Relaxed structures from a DFT study of interstitial H near the interface of amorphous ZrO2 on amorphous Al2O3

They can include metastable forms and reference structures, such as a clean host or a free molecule. Learned potentials proposed many of the starting structures, and made any amorphous part.

A periodic cell (Al52HO158Zr40, charge +1), relaxed in r2SCAN:
251
Lattice="11 0 0 0 11 0 0 0 23.5601" pbc="T T T"
O 0.687 4.494 0.132
Al 3.269 7.122 0.093
Zr 0.008 6.545 0.158
Zr 4.608 2.224 0.411
Zr 1.099 9.449 0.366
O 9.592 3.08 0.511
O 7.048 7.231 0.514
O 2.301 0.13 0.578
O 3.717 5.395 0.557
Zr 8.115 1.768 0.815
O 10.07 8.272 1.042
Zr 8.012 8.894 1.061
Zr 4.465 9.966 1.06
O 1.64 7.546 1.287
O 4.358 7.758 1.432
O 8.583 10.915 1.429
O 7.434 4.967 1.574
O 0.831 1.918 1.659
O 6.296 9.8 1.772
Zr 5.355 5.767 1.857
O 4.334 1.038 1.987
O 4.995 3.639 1.997
Zr 10.997 3.781 2.139
O 10.203 5.845 2.109
O 0.735 9.816 2.378
O 6.964 1.59 2.599
Zr 2.068 0.574 2.759
O 3.322 9.841 2.758
O 1.631 4.307 3.025
Zr 10.644 8.061 3.037
O 8.492 8.923 3.117
Zr 2.985 7.9 3.287
Zr 8.308 5.338 3.363
O 3.951 6.116 3.374
O 6.657 6.687 3.369
Zr 7.442 10.76 3.457
Zr 5.185 2.342 3.57
O 9.503 3.589 3.566
O 1.246 7.078 3.908
O 3.295 1.567 4.108
O 9.084 0.738 4.206
O 6.965 3.917 4.202
O 9.393 6.955 4.388
O 0.983 0.731 4.473
O 6.036 9.551 4.455
Zr 2.682 4.935 4.565
O 4.421 3.858 4.693
Zr 7.455 7.928 4.871
Zr 8.37 2.507 5.019
O 10.897 8.968 4.959
O 6.494 1.445 5.169
O 3.433 8.288 5.272
Zr 10.419 10.83 5.52
O 1.791 3.366 5.612
O 8.457 9.683 5.636
O 7.517 5.985 5.716
Zr 2.357 1.4 5.971
Zr 5.861 4.708 5.955
Zr 10.896 7.141 6.037
O 1.589 5.888 6.089
Zr 4.799 9.47 6.146
O 4.178 0.433 6.29
O 10.059 2.002 6.286
O 10.162 5.168 6.27
O 4.178 5.861 6.378
O 7.68 3.463 6.712
O 6.509 8.322 6.671
O 1.33 10.857 6.785
Zr 0.702 4.111 7.147
O 4.852 3.268 7.201
Zr 5.795 1.454 7.42
O 1.114 8.093 7.408
Zr 8.481 5.267 7.547
Zr 2.933 6.945 7.481
O 9.386 7.331 7.648
Zr 7.834 9.705 7.577
O 9.951 10.459 7.578
O 7.818 0.823 7.66
O 1.557 2.342 7.916
O 5.842 10.386 7.915
O 6.418 5.321 7.973
O 3.761 8.759 7.983
Zr 9.593 1.621 8.261
O 10 3.758 8.43
Zr 0.771 9.861 8.449
O 1.492 5.532 8.464
O 4.001 1.047 8.886
Zr 5.084 4.259 9.017
O 6.195 2.484 9.234
O 4.036 6.128 9.375
O 0.038 0.741 9.535
O 8.434 9.309 9.503
Zr 4.333 10.1 9.521
O 8.599 5.615 9.58
O 3.195 3.678 9.744
Zr 2.243 1.785 9.778
O 2.213 10.436 9.831
Zr 9.497 7.464 9.913
O 8.957 2.17 10.13
O 5.806 8.5 10.126
O 0.141 8.679 10.053
Zr 2.055 5.348 10.333
O 0.819 3.716 10.634
Zr 9.603 4.066 10.615
O 2.334 7.351 10.635
O 5.868 10.982 10.668
Zr 4.517 7.339 11.046
Zr 5.635 1.919 11.108
O 5.514 4.103 11.112
O 10.681 6.069 11.093
Zr 7.322 9.649 11.197
O 3.714 1.634 11.45
O 3.746 9.198 11.439
Zr 10.2 0.874 11.478
O 8.466 7.86 11.596
Zr 1.607 9.017 11.624
O 1.3 1.46 11.778
O 8.229 0.357 11.945
O 8.246 4.467 12.123
O 6.159 6.588 12.202
O 10.186 2.756 12.274
Al 6.545 4.855 12.268
O 3.259 5.738 12.309
O 10.946 10.111 12.31
Al 0.895 3.208 12.376
H 3.789 4.995 12.629
Al 2.754 1.253 12.921
O 6.473 2.128 12.94
Al 10.786 6.291 12.879
Al 7.563 7.366 13.123
O 1.145 7.463 13.103
O 0.675 4.794 13.247
O 6.977 9.117 13.162
O 2.125 10.472 13.389
Al 8.115 1.361 13.526
O 2.263 2.95 13.535
O 9.108 6.322 13.675
O 4.244 0.666 13.837
O 9.822 0.763 13.858
Al 2.668 6.648 13.888
O 6.622 4.655 14.032
O 3.568 8.193 14.1
Al 0.317 10.688 14.07
Al 8.409 4.575 14.15
Al 5.625 1.55 14.42
Al 3.594 10.027 14.426
O 8.646 2.843 14.459
O 4.37 5.868 14.648
O 7.033 0.481 14.717
Al 6.859 9.712 14.836
Al 1.521 4.077 14.87
O 6.78 7.319 14.896
O 0.868 1.214 15.059
Al 10.219 2.131 15.101
Al 4.923 7.543 15.171
Al 5.416 4.643 15.314
O 1.939 5.82 15.301
O 5.182 9.495 15.41
O 10.816 9.649 15.403
O 5.221 2.856 15.546
O 10.829 3.827 15.513
O 8.223 9.178 15.823
O 3.03 10.757 15.95
O 8.417 5.215 15.965
Al 8.198 7.31 16.089
Al 2.184 1.315 16.235
O 2.388 3.175 16.183
O 9.976 7.079 16.378
O 9.629 1.217 16.501
Al 9.313 10.416 16.547
Al 10.226 5.185 16.622
Al 0.051 8.454 16.688
O 4.333 7.372 16.836
Al 2.226 6.233 17.038
O 5.843 4.897 17.067
Al 4.332 10.296 17.17
O 5.253 0.753 17.348
Al 5.481 2.423 17.316
O 1.62 7.913 17.345
O 7.228 2.844 17.526
Al 7.633 4.651 17.507
O 0.684 5.498 17.57
Al 8.49 1.651 17.748
O 7.353 7.154 17.674
O 10.332 9.685 17.819
O 8.007 10.969 17.809
O 2.45 1.521 17.944
Al 2.512 3.364 17.98
Al 5.612 7.628 17.999
O 9.54 4.354 18.103
O 3.172 5.169 18.099
O 5.547 9.359 18.187
O 2.975 10.059 18.398
O 4.383 3.152 18.586
Al 4.889 4.976 18.645
Al 2.125 8.649 18.883
Al 6.908 10.204 18.912
O 1.128 3.529 19.141
Al 0.111 5.036 19.24
O 9.097 2.043 19.327
O 7.578 5.099 19.254
O 5.303 6.588 19.364
Al 10.668 10.36 19.425
Al 2.654 0.486 19.456
Al 7.99 6.927 19.461
O 9.723 6.817 19.66
O 7.655 8.806 19.711
O 0.827 0.613 19.751
Al 8.773 3.819 19.777
O 0.663 8.969 19.838
O 1.104 6.217 20.186
O 3.03 7.899 20.168
O 6.667 0.404 20.269
Al 0.959 2.289 20.391
O 2.715 1.986 20.474
O 5.309 4.424 20.453
Al 3.942 3.2 20.585
Al 10.99 7.535 20.601
O 9.414 10.765 20.57
Al 8.227 1.262 20.718
O 10.214 4.223 20.738
O 3.712 10.614 20.77
Al 2.671 6.294 21.015
O 7.798 3.025 21.062
Al 5.684 6.068 21.184
O 7.251 6.921 21.199
Al 5.244 0.259 21.444
O 2.952 4.51 21.356
Al 7.221 8.661 21.417
Al 3.936 8.857 21.391
O 5.029 2.206 21.602
O 5.638 9.341 21.692
Al 6.341 3.445 21.852
O 4.295 6.939 21.948
O 0.405 2.393 22.095
O 0.041 8.06 22.303
Al 9.494 10.604 22.321
O 8.424 0.985 22.492
Al 10.304 3.837 22.544
O 6.324 5.05 22.611
O 8.371 9.269 22.603
O 1.925 6.341 22.672
O 9.379 5.493 22.938
Al 2.458 4.531 23.122
O 3.086 8.91 23.051
O 0.031 10.945 23.069
O 5.077 0.322 23.227
O 2.724 2.757 23.441
Al 1.234 1.511 23.483
O 6.554 2.68 23.51
Al 7.709 5.701 23.496

A periodic cell (Al52HO158Zr40, charge +1), relaxed in r2SCAN:
251
Lattice="11 0 0 0 11 0 0 0 23.5601" pbc="T T T"
O 0.689 4.501 0.136
Al 3.271 7.128 0.077
Zr 0.006 6.551 0.159
Zr 4.6 2.242 0.419
Zr 1.092 9.457 0.375
O 9.591 3.084 0.513
O 3.716 5.399 0.541
O 7.066 7.231 0.529
O 2.292 0.141 0.575
Zr 8.106 1.785 0.82
O 10.078 8.276 1.049
Zr 4.465 9.976 1.042
Zr 8.024 8.897 1.06
O 1.647 7.544 1.274
O 4.362 7.761 1.414
O 8.579 10.928 1.424
O 7.426 4.955 1.593
O 0.832 1.927 1.663
O 6.298 9.803 1.758
Zr 5.34 5.777 1.871
O 4.335 1.054 1.99
O 4.985 3.655 2.003
O 10.202 5.849 2.113
Zr 10.992 3.79 2.152
O 0.747 9.796 2.392
O 6.957 1.606 2.602
O 3.322 9.854 2.719
Zr 2.069 0.58 2.762
O 1.614 4.302 3.059
Zr 10.636 8.037 3.054
O 8.492 8.923 3.119
Zr 2.958 7.909 3.243
Zr 8.285 5.321 3.392
O 3.929 6.123 3.365
O 6.644 6.676 3.383
Zr 7.419 10.764 3.437
Zr 5.174 2.37 3.584
O 9.49 3.575 3.572
O 1.24 7.035 3.91
O 3.282 1.593 4.105
O 9.062 0.701 4.232
O 6.947 3.906 4.226
O 9.387 6.939 4.4
O 0.982 0.716 4.482
O 6.063 9.552 4.464
Zr 2.656 4.973 4.591
O 4.406 3.896 4.7
Zr 7.459 7.924 4.879
Zr 8.36 2.487 5.03
O 10.917 8.946 4.969
O 6.479 1.437 5.165
O 3.424 8.348 5.166
Zr 10.415 10.806 5.539
O 1.81 3.377 5.641
O 7.517 5.963 5.728
O 8.496 9.615 5.678
Zr 2.352 1.391 5.971
Zr 5.828 4.732 5.986
Zr 10.893 7.129 6.061
Zr 4.775 9.424 6.133
O 4.172 0.393 6.239
O 1.588 5.899 6.152
O 10.054 1.963 6.297
O 10.173 5.151 6.289
O 4.163 5.895 6.441
O 7.708 3.438 6.725
O 6.499 8.29 6.668
O 1.322 10.843 6.799
O 4.853 3.238 7.196
Zr 0.718 4.106 7.189
Zr 5.771 1.399 7.38
O 1.1 8.07 7.454
O 7.803 0.787 7.637
Zr 8.484 5.234 7.553
Zr 2.887 6.885 7.644
Zr 7.817 9.671 7.588
O 9.945 10.449 7.607
O 9.386 7.296 7.676
O 1.561 2.317 7.916
O 5.826 10.349 7.911
O 6.421 5.273 7.996
O 3.758 8.726 7.976
Zr 9.563 1.604 8.262
O 10.006 3.727 8.451
O 1.533 5.442 8.53
Zr 0.761 9.845 8.457
O 3.944 0.967 8.799
Zr 5.1 4.184 9.037
O 6.182 2.387 9.209
O 4.087 6.037 9.431
O 8.416 9.261 9.511
Zr 4.319 10.039 9.521
O 0.028 0.746 9.558
O 8.599 5.574 9.598
Zr 2.271 1.747 9.739
O 3.214 3.614 9.794
Zr 9.488 7.428 9.924
O 2.198 10.404 9.854
O 8.928 2.156 10.15
O 0.085 8.683 10.067
O 5.802 8.459 10.166
O 2.312 7.39 10.352
Zr 2.129 5.32 10.457
Zr 9.605 4.048 10.63
O 5.881 10.927 10.617
O 0.828 3.705 10.671
Zr 5.75 1.851 11.113
O 5.601 4.007 11.095
O 10.677 6.021 11.132
Zr 4.491 7.258 11.089
Zr 7.296 9.584 11.194
O 3.804 1.506 11.383
Zr 10.179 0.844 11.476
O 3.708 9.118 11.461
O 8.475 7.827 11.62
Zr 1.585 8.936 11.576
O 1.341 1.439 11.829
O 8.2 0.351 11.95
O 8.254 4.44 12.161
O 3.252 5.815 12.228
O 6.181 6.547 12.223
O 10.203 2.712 12.305
Al 6.535 4.814 12.294
O 10.956 10.11 12.304
Al 0.909 3.144 12.367
Al 2.843 1.071 12.807
Al 10.805 6.241 12.899
O 6.481 2.115 12.989
O 1.16 7.416 13.038
H 3.199 3.602 13.054
Al 7.566 7.336 13.134
O 6.974 9.091 13.176
O 0.734 4.706 13.305
O 2.537 2.97 13.386
O 2.146 10.416 13.38
Al 8.108 1.328 13.55
O 9.14 6.288 13.706
O 4.289 0.59 13.808
Al 2.762 6.588 13.802
O 9.802 0.724 13.897
Al 0.335 10.692 14.036
O 6.629 4.635 14.065
O 3.592 8.166 14.117
Al 8.412 4.562 14.171
Al 5.629 1.51 14.444
Al 3.602 9.979 14.437
O 8.643 2.825 14.477
O 4.372 5.843 14.682
O 7.035 0.45 14.75
O 0.928 1.336 14.902
O 6.776 7.326 14.921
Al 6.856 9.677 14.851
Al 1.414 4.239 14.998
Al 10.215 2.143 15.082
Al 4.914 7.516 15.197
Al 5.414 4.616 15.326
O 1.939 5.922 15.288
O 10.868 9.697 15.419
O 5.178 9.48 15.455
O 5.195 2.825 15.559
O 10.759 3.875 15.55
O 8.245 9.182 15.828
O 3.035 10.8 15.924
O 8.406 5.244 15.996
O 2.362 3.235 16.132
Al 8.189 7.326 16.115
Al 2.19 1.362 16.175
O 9.969 7.114 16.404
O 9.704 1.239 16.522
Al 9.326 10.441 16.54
Al 10.2 5.248 16.663
Al 0.058 8.484 16.699
O 4.282 7.357 16.86
Al 2.29 6.309 17.035
O 5.837 4.887 17.075
Al 4.327 10.318 17.167
Al 5.498 2.426 17.334
O 5.271 0.755 17.382
O 1.618 7.954 17.366
O 7.249 2.855 17.515
Al 7.62 4.666 17.522
O 0.719 5.523 17.536
Al 8.53 1.68 17.747
O 7.322 7.175 17.685
O 8.014 0.005 17.786
O 10.326 9.704 17.824
O 2.447 1.562 17.887
Al 2.51 3.398 17.96
Al 5.579 7.642 18.017
O 9.563 4.399 18.135
O 3.179 5.176 18.085
O 5.529 9.37 18.192
O 2.961 10.095 18.379
O 4.386 3.159 18.583
Al 4.887 4.979 18.653
Al 2.116 8.692 18.9
Al 6.896 10.244 18.887
O 1.13 3.549 19.12
Al 0.132 5.057 19.224
O 9.107 2.076 19.333
O 7.578 5.121 19.259
Al 2.648 0.525 19.427
O 5.279 6.592 19.368
Al 10.661 10.389 19.427
Al 7.985 6.964 19.461
O 0.822 0.65 19.714
O 9.717 6.856 19.656
O 7.653 8.853 19.695
Al 8.787 3.855 19.795
O 0.659 9.005 19.857
O 1.11 6.252 20.162
O 3.033 7.93 20.163
O 6.665 0.436 20.255
O 2.707 2.013 20.446
Al 0.948 2.318 20.383
O 5.31 4.436 20.454
Al 3.94 3.216 20.584
Al 10.987 7.558 20.602
O 9.416 10.799 20.575
Al 8.226 1.288 20.719
O 10.24 4.245 20.744
O 3.706 10.644 20.75
Al 2.673 6.316 21.007
O 7.807 3.052 21.069
Al 5.686 6.086 21.187
O 7.236 6.962 21.176
O 2.945 4.527 21.34
Al 5.238 0.289 21.435
Al 7.217 8.7 21.401
Al 3.93 8.89 21.387
O 5.028 2.223 21.593
O 5.631 9.372 21.685
Al 6.341 3.462 21.855
O 4.292 6.954 21.942
O 0.402 2.399 22.092
O 0.035 8.066 22.306
Al 9.483 10.627 22.328
O 8.407 1.003 22.492
Al 10.307 3.846 22.552
O 6.34 5.072 22.603
O 8.368 9.284 22.598
O 1.92 6.349 22.658
O 9.376 5.495 22.943
O 3.08 8.923 23.043
Al 2.453 4.541 23.111
O 0.022 10.954 23.077
O 5.067 0.346 23.218
O 2.719 2.766 23.427
Al 1.229 1.52 23.486
O 6.545 2.699 23.51
Al 7.714 5.693 23.526

A periodic cell (Al52HO158Zr40, charge +1), relaxed in r2SCAN:
251
Lattice="11 0 0 0 11 0 0 0 23.5601" pbc="T T T"
O 0.691 4.501 0.136
Al 3.269 7.126 0.077
Zr 0.009 6.549 0.156
Zr 4.608 2.246 0.417
Zr 1.097 9.453 0.371
O 9.596 3.084 0.514
O 3.714 5.4 0.544
O 7.063 7.233 0.528
O 2.298 0.137 0.575
Zr 8.114 1.78 0.823
O 10.079 8.276 1.046
Zr 4.464 9.974 1.039
Zr 8.021 8.9 1.061
O 1.65 7.538 1.273
O 4.36 7.764 1.411
O 8.579 10.924 1.43
O 7.429 4.962 1.591
O 0.836 1.926 1.662
O 6.295 9.804 1.761
Zr 5.34 5.78 1.865
O 4.329 1.062 1.989
O 4.989 3.659 1.997
Zr 10.991 3.789 2.149
O 10.203 5.851 2.112
O 0.757 9.787 2.393
O 6.955 1.605 2.603
O 3.329 9.856 2.72
Zr 2.072 0.578 2.761
O 1.614 4.306 3.049
Zr 10.63 8.035 3.05
O 8.484 8.919 3.118
Zr 2.953 7.914 3.241
Zr 8.281 5.323 3.389
O 3.923 6.132 3.363
O 6.633 6.677 3.381
Zr 7.407 10.76 3.441
Zr 5.17 2.371 3.577
O 9.483 3.578 3.57
O 1.234 7.037 3.914
O 3.291 1.572 4.118
O 9.053 0.708 4.218
O 6.936 3.906 4.219
O 9.378 6.941 4.396
O 0.969 0.727 4.468
O 6.041 9.551 4.464
Zr 2.646 4.982 4.587
O 4.391 3.898 4.684
Zr 7.445 7.925 4.874
Zr 8.347 2.487 5.019
O 10.9 8.949 4.961
O 6.463 1.433 5.161
O 3.409 8.359 5.172
Zr 10.402 10.813 5.523
O 1.79 3.382 5.627
O 7.507 5.965 5.716
O 8.469 9.63 5.661
Zr 2.332 1.4 5.966
Zr 5.808 4.743 5.966
Zr 10.881 7.133 6.052
Zr 4.761 9.428 6.139
O 1.57 5.9 6.152
O 4.145 0.397 6.295
O 10.041 1.966 6.284
O 10.159 5.162 6.289
O 4.139 5.896 6.42
O 7.693 3.435 6.72
O 6.486 8.296 6.669
O 1.297 10.851 6.782
O 4.844 3.243 7.175
Zr 0.71 4.106 7.188
Zr 5.765 1.41 7.379
O 1.078 8.078 7.445
Zr 8.467 5.228 7.538
O 7.786 0.786 7.621
Zr 2.859 6.893 7.635
Zr 7.811 9.67 7.584
O 9.921 10.447 7.586
O 9.352 7.319 7.672
O 1.575 2.324 7.912
O 5.82 10.353 7.938
O 6.399 5.293 7.972
O 3.752 8.726 7.983
Zr 9.54 1.608 8.249
O 9.998 3.724 8.43
Zr 0.736 9.859 8.444
O 1.5 5.453 8.536
O 3.992 1.016 8.894
Zr 5.078 4.205 9.006
O 6.177 2.406 9.195
O 4.041 6.053 9.366
O 10.998 0.747 9.527
O 8.399 9.286 9.522
Zr 4.303 10.074 9.51
O 8.588 5.566 9.574
Zr 2.231 1.774 9.777
O 3.196 3.653 9.79
O 2.183 10.438 9.81
Zr 9.456 7.432 9.895
O 8.915 2.171 10.131
O 0.046 8.716 10.062
O 5.804 8.446 10.217
O 2.284 7.423 10.297
Zr 2.083 5.322 10.464
O 0.804 3.697 10.635
Zr 9.616 4.044 10.603
O 5.824 10.92 10.706
O 5.622 4.058 11.036
Zr 4.366 7.296 10.987
Zr 5.63 1.864 11.062
O 10.674 6.074 11.079
Zr 7.287 9.594 11.209
O 3.712 1.611 11.438
O 3.656 9.151 11.434
Zr 10.176 0.85 11.464
O 8.352 7.743 11.574
Zr 1.546 8.994 11.564
O 1.29 1.435 11.761
O 8.195 0.362 11.95
O 8.31 4.482 12.172
O 3.268 5.946 12.192
O 10.178 2.726 12.273
Al 6.591 4.594 12.336
O 10.932 10.106 12.315
Al 0.887 3.169 12.372
O 6.067 6.441 12.442
Al 2.752 1.233 12.903
O 6.475 2.241 12.91
Al 10.807 6.288 12.854
O 1.152 7.479 13.026
O 0.725 4.801 13.194
H 5.453 6.253 13.246
Al 7.619 7.337 13.186
O 7.018 9.081 13.197
O 2.12 10.491 13.4
Al 8.135 1.386 13.512
O 2.238 2.904 13.539
O 9.166 6.336 13.707
O 4.273 0.666 13.802
Al 2.734 6.652 13.773
O 9.824 0.756 13.868
O 6.696 4.611 14.104
O 3.569 8.22 14.146
Al 0.327 10.693 14.071
Al 8.487 4.583 14.197
Al 5.623 1.6 14.378
Al 3.596 10.046 14.422
O 8.673 2.842 14.473
O 4.54 5.94 14.537
O 7.018 0.521 14.674
Al 1.562 4.091 14.837
Al 6.884 9.755 14.838
O 6.822 7.313 14.936
O 0.864 1.21 15.087
Al 10.241 2.134 15.105
O 2.071 5.819 15.238
Al 4.94 7.612 15.206
Al 5.456 4.655 15.338
O 5.215 9.509 15.426
O 10.833 9.654 15.408
O 10.846 3.866 15.466
O 5.215 2.863 15.559
O 8.237 9.217 15.836
O 3.08 10.808 15.946
O 8.461 5.224 15.99
Al 8.221 7.355 16.128
Al 2.195 1.341 16.234
O 2.398 3.192 16.172
O 9.994 7.105 16.403
O 9.649 1.239 16.517
Al 10.261 5.206 16.621
Al 9.344 10.439 16.559
Al 0.078 8.473 16.698
O 4.33 7.34 16.841
Al 2.299 6.261 16.996
O 5.868 4.917 17.076
Al 4.343 10.333 17.19
Al 5.506 2.426 17.329
O 1.65 7.927 17.335
O 5.308 0.753 17.422
O 7.252 2.864 17.52
Al 7.662 4.666 17.517
O 0.745 5.508 17.523
O 7.358 7.176 17.69
Al 8.507 1.666 17.759
O 10.36 9.704 17.827
O 8.028 10.985 17.817
O 2.486 1.544 17.94
Al 2.537 3.388 17.968
Al 5.611 7.63 18.012
O 9.596 4.385 18.119
O 3.207 5.176 18.08
O 5.539 9.358 18.186
O 2.973 10.08 18.391
O 4.411 3.163 18.59
Al 4.912 4.979 18.657
Al 2.136 8.662 18.882
Al 6.895 10.236 18.901
O 1.158 3.545 19.13
Al 0.15 5.048 19.21
O 9.108 2.069 19.334
O 7.608 5.114 19.255
O 5.31 6.591 19.372
Al 10.684 10.38 19.436
Al 2.664 0.508 19.456
Al 7.999 6.956 19.471
O 0.838 0.642 19.74
O 9.73 6.858 19.66
O 7.647 8.839 19.708
Al 8.807 3.846 19.793
O 0.684 8.991 19.848
O 1.123 6.245 20.152
O 3.052 7.915 20.158
O 6.677 0.427 20.271
Al 0.971 2.315 20.393
O 2.726 2.002 20.478
O 5.33 4.435 20.459
Al 3.958 3.211 20.586
Al 0.004 7.552 20.6
O 9.429 10.788 20.577
Al 8.238 1.281 20.725
O 10.256 4.243 20.74
O 3.726 10.631 20.76
Al 2.683 6.308 21.002
O 7.829 3.053 21.08
Al 5.695 6.082 21.195
O 7.253 6.946 21.193
O 2.962 4.524 21.341
Al 5.252 0.283 21.446
Al 7.223 8.686 21.414
Al 3.942 8.877 21.388
O 5.047 2.221 21.599
O 5.64 9.361 21.706
Al 6.358 3.46 21.859
O 4.3 6.951 21.946
O 0.408 2.398 22.096
O 0.045 8.066 22.304
Al 9.493 10.619 22.328
O 8.419 0.995 22.497
Al 10.311 3.843 22.549
O 6.337 5.067 22.616
O 8.377 9.279 22.602
O 1.922 6.345 22.652
O 9.379 5.494 22.941
O 3.08 8.919 23.04
Al 2.456 4.539 23.11
O 0.028 10.951 23.081
O 5.076 0.347 23.226
O 2.725 2.766 23.431
Al 1.237 1.519 23.487
O 6.558 2.696 23.515
Al 7.716 5.698 23.523
